Cu3CS (Amm2)

Cu3CS was derived from Cu3CSe (Amm2; itself a randomly generated crystal) by replacing Se by S.

The geometry is from PBE (VASP, 520 eV cutoff) under symmetry constraints. Values from the machine-learned potential PET-OMat-S follow a separate relaxation.

Computing times, on virtual CPUs of a shared server
Method | k-points | One run
PBE (VASP) | 9×9×9 | 2.9 min on 1 CPU
r2SCAN (VASP) | 9×9×9 | 5.2 min on 6 CPUs
PET-OMat-S | n/a | under 1 s on 1 CPU
One run is the wall time to compute the 5-atom cell from scratch, at fixed geometry with those k-points, plus any analysis of its bands, orbitals and charges, which differs between methods.

The density of states is a broadened average over interpolated bands, and can be 20% or more from the value at the Fermi level itself. The formation energy's elemental references include diamond-cubic C and the S8 molecule.

Property | Method and value
Formation energy (eV/atom) | PBE gives 0.533, PET-OMat-S gives 0.512
Volume per atom (Å³) | PBE gives 12.43, PET-OMat-S gives 12.23
Density of states at E_F (states/eV per atom) | PBE gives 0.53

It has no band gap in PBE. Local-orbital PBE+D3(BJ) in the program CP2K has no result, as it failed a test of convergence.

At 0 K, PET-OMat-S finds almost no stiffness against one strain. In PBE it is unstable against its elements.

The crystal is orthorhombic (Amm2). Its primitive cell in extended XYZ format, in Å:
5
Lattice="0 3.8952 0 3.0924 0 -2.5803 -3.0924 0 -2.5803" pbc="T T T"
C 0 1.948 -0.567
Cu -1.795 1.948 -1.539
Cu 0 0 -0.934
Cu 1.795 1.948 -1.539
S 0 0 -3.253